Relaxed structures from a DFT study of Al (Fm-3m); in shear on (110) along [1-10]

They can include metastable forms, forms that only their symmetry keeps from distorting, and reference structures, such as a clean host or a free molecule. Many lattices were held, and may come from another functional.

The crystal (Al), relaxed in r2SCAN with its shear strain held at 1.4% and its other strains free:
{"group": "Fmmm", "cell": {"a": 3.96, "b": 3.988, "c": 4.016}, "sites": [["Al", "4a", 0, 0, 0]]}

The crystal (Al), relaxed in r2SCAN with its shear strain held at 3.5% and its other strains free:
{"group": "C2/m", "cell": {"a": 3.92, "b": 3.991, "c": 2.82, "beta": 133.97}, "sites": [["Al", "2a", 0, 0, 0]]}

The crystal (Al), relaxed in r2SCAN with its shear strain held at 7% and its other strains free:
{"group": "C2/m", "cell": {"a": 3.852, "b": 4.0, "c": 2.819, "beta": 132.88}, "sites": [["Al", "2a", 0, 0, 0]]}

The crystal (Al), relaxed in r2SCAN with its shear strain held at 10.5% and its other strains free:
{"group": "C2/m", "cell": {"a": 3.785, "b": 4.018, "c": 2.815, "beta": 131.73}, "sites": [["Al", "2a", 0, 0, 0]]}

The crystal (Al), relaxed in r2SCAN with its shear strain held at 14% and its other strains free:
{"group": "C2/m", "cell": {"a": 3.715, "b": 4.045, "c": 2.809, "beta": 130.54}, "sites": [["Al", "2a", 0, 0, 0]]}

The crystal (Al), relaxed in r2SCAN with its shear strain held at 17.5% and its other strains free:
{"group": "C2/m", "cell": {"a": 3.645, "b": 4.074, "c": 2.802, "beta": 129.3}, "sites": [["Al", "2a", 0, 0, 0]]}

The crystal (Al), relaxed in r2SCAN with its shear strain held at 21% and its other strains free:
{"group": "C2/m", "cell": {"a": 3.565, "b": 4.127, "c": 2.79, "beta": 128.07}, "sites": [["Al", "2a", 0, 0, 0]]}

The crystal (Al), relaxed in r2SCAN with its shear strain held at 24.5% and its other strains free:
{"group": "C2/m", "cell": {"a": 3.449, "b": 4.237, "c": 2.774, "beta": 127.14}, "sites": [["Al", "2a", 0, 0, 0]]}

The crystal (Al), relaxed in r2SCAN with its shear strain held at 22.75% and its other strains free:
{"group": "C2/m", "cell": {"a": 3.514, "b": 4.17, "c": 2.783, "beta": 127.54}, "sites": [["Al", "2a", 0, 0, 0]]}

The crystal (Al), relaxed in r2SCAN with its shear strain held at 21.88% and its other strains free:
{"group": "C2/m", "cell": {"a": 3.54, "b": 4.147, "c": 2.787, "beta": 127.8}, "sites": [["Al", "2a", 0, 0, 0]]}

The crystal (Al), relaxed in r2SCAN with its shear strain held at 20% and its other strains free:
{"group": "C2/m", "cell": {"a": 3.589, "b": 4.108, "c": 2.794, "beta": 128.41}, "sites": [["Al", "2a", 0, 0, 0]]}

The crystal (Al), relaxed in PBEsol with its shear strain held at 1.4% and its other strains free:
{"group": "Fmmm", "cell": {"a": 3.988, "b": 4.016, "c": 4.044}, "sites": [["Al", "4a", 0, 0, 0]]}

The crystal (Al), relaxed in PBEsol with its shear strain held at 3.5% and its other strains free:
{"group": "C2/m", "cell": {"a": 3.946, "b": 4.019, "c": 2.839, "beta": 133.97}, "sites": [["Al", "2a", 0, 0, 0]]}

The crystal (Al), relaxed in PBEsol with its shear strain held at 7% and its other strains free:
{"group": "C2/m", "cell": {"a": 3.877, "b": 4.03, "c": 2.837, "beta": 132.89}, "sites": [["Al", "2a", 0, 0, 0]]}

The crystal (Al), relaxed in PBEsol with its shear strain held at 10.5% and its other strains free:
{"group": "C2/m", "cell": {"a": 3.811, "b": 4.046, "c": 2.835, "beta": 131.74}, "sites": [["Al", "2a", 0, 0, 0]]}

The crystal (Al), relaxed in PBEsol with its shear strain held at 14% and its other strains free:
{"group": "C2/m", "cell": {"a": 3.746, "b": 4.065, "c": 2.832, "beta": 130.53}, "sites": [["Al", "2a", 0, 0, 0]]}

The crystal (Al), relaxed in PBEsol with its shear strain held at 17.5% and its other strains free:
{"group": "C2/m", "cell": {"a": 3.683, "b": 4.086, "c": 2.826, "beta": 129.24}, "sites": [["Al", "2a", 0, 0, 0]]}

The crystal (Al), relaxed in PBEsol with its shear strain held at 24.5% and its other strains free:
{"group": "C2/m", "cell": {"a": 3.502, "b": 4.231, "c": 2.8, "beta": 126.94}, "sites": [["Al", "2a", 0, 0, 0]]}

The crystal (Al), relaxed in PBEsol with its shear strain held at 22.75% and its other strains free:
{"group": "C2/m", "cell": {"a": 3.565, "b": 4.166, "c": 2.809, "beta": 127.34}, "sites": [["Al", "2a", 0, 0, 0]]}

The crystal (Al), relaxed in PBEsol with its shear strain held at 21% and its other strains free:
{"group": "C2/m", "cell": {"a": 3.611, "b": 4.129, "c": 2.815, "beta": 127.92}, "sites": [["Al", "2a", 0, 0, 0]]}

The crystal (Al), relaxed in RPBE with its shear strain held at 1.4% and its other strains free:
{"group": "Fmmm", "cell": {"a": 4.034, "b": 4.062, "c": 4.091}, "sites": [["Al", "4a", 0, 0, 0]]}

The crystal (Al), relaxed in RPBE with its shear strain held at 3.5% and its other strains free:
{"group": "C2/m", "cell": {"a": 3.992, "b": 4.065, "c": 2.872, "beta": 133.97}, "sites": [["Al", "2a", 0, 0, 0]]}

The crystal (Al), relaxed in RPBE with its shear strain held at 7% and its other strains free:
{"group": "C2/m", "cell": {"a": 3.922, "b": 4.076, "c": 2.87, "beta": 132.88}, "sites": [["Al", "2a", 0, 0, 0]]}

The crystal (Al), relaxed in RPBE with its shear strain held at 10.5% and its other strains free:
{"group": "C2/m", "cell": {"a": 3.856, "b": 4.091, "c": 2.868, "beta": 131.73}, "sites": [["Al", "2a", 0, 0, 0]]}

The crystal (Al), relaxed in RPBE with its shear strain held at 14% and its other strains free:
{"group": "C2/m", "cell": {"a": 3.792, "b": 4.107, "c": 2.865, "beta": 130.51}, "sites": [["Al", "2a", 0, 0, 0]]}

The crystal (Al), relaxed in RPBE with its shear strain held at 17.5% and its other strains free:
{"group": "C2/m", "cell": {"a": 3.732, "b": 4.123, "c": 2.861, "beta": 129.19}, "sites": [["Al", "2a", 0, 0, 0]]}

The crystal (Al), relaxed in RPBE with its shear strain held at 24.5% and its other strains free:
{"group": "C2/m", "cell": {"a": 3.561, "b": 4.255, "c": 2.835, "beta": 126.76}, "sites": [["Al", "2a", 0, 0, 0]]}

The crystal (Al), relaxed in RPBE with its shear strain held at 22.75% and its other strains free:
{"group": "C2/m", "cell": {"a": 3.621, "b": 4.195, "c": 2.843, "beta": 127.21}, "sites": [["Al", "2a", 0, 0, 0]]}

The crystal (Al), relaxed in RPBE with its shear strain held at 21% and its other strains free:
{"group": "C2/m", "cell": {"a": 3.664, "b": 4.161, "c": 2.85, "beta": 127.83}, "sites": [["Al", "2a", 0, 0, 0]]}
